Relaxed surfaces of BiGeTe3 (Cmc21)

Miller indices refer to the conventional cell with roughly a = 12.7 Å, b = 7.4 Å, c = 14.8 Å. A slab's termination, or an adsorbate's site, needn't be the most stable one. Unless it was free, the lattice is the bulk crystal's, which may come from another functional.

A (001) slab (4 Bi, 4 Ge and 12 Te atoms), relaxed in r2SCAN+rVV10 with the first 8 atoms held:
20
Lattice="7.3389 0 0 3.6676 6.3567 0 0 0 25.833" pbc="T T F"
Ge 6.729 1.056 10.466
Te 4.267 1.052 11.269
Te 7.963 3.187 11.269
Te 4.29 5.279 11.267
Te 1.833 1.072 14.564
Te 5.504 3.178 14.567
Te 9.162 5.305 14.564
Ge 4.277 5.302 15.39
Te 1.845 1.053 7.235
Te 5.504 3.177 7.235
Te 9.172 5.285 7.235
Ge 6.731 1.053 8.057
Bi 3.059 3.166 9.243
Bi 6.736 5.289 9.243
Bi 4.276 1.066 16.587
Bi 7.946 3.186 16.587
Ge 4.276 5.303 17.797
Te 6.718 1.075 18.602
Te 3.048 3.174 18.605
Te 6.734 5.303 18.605
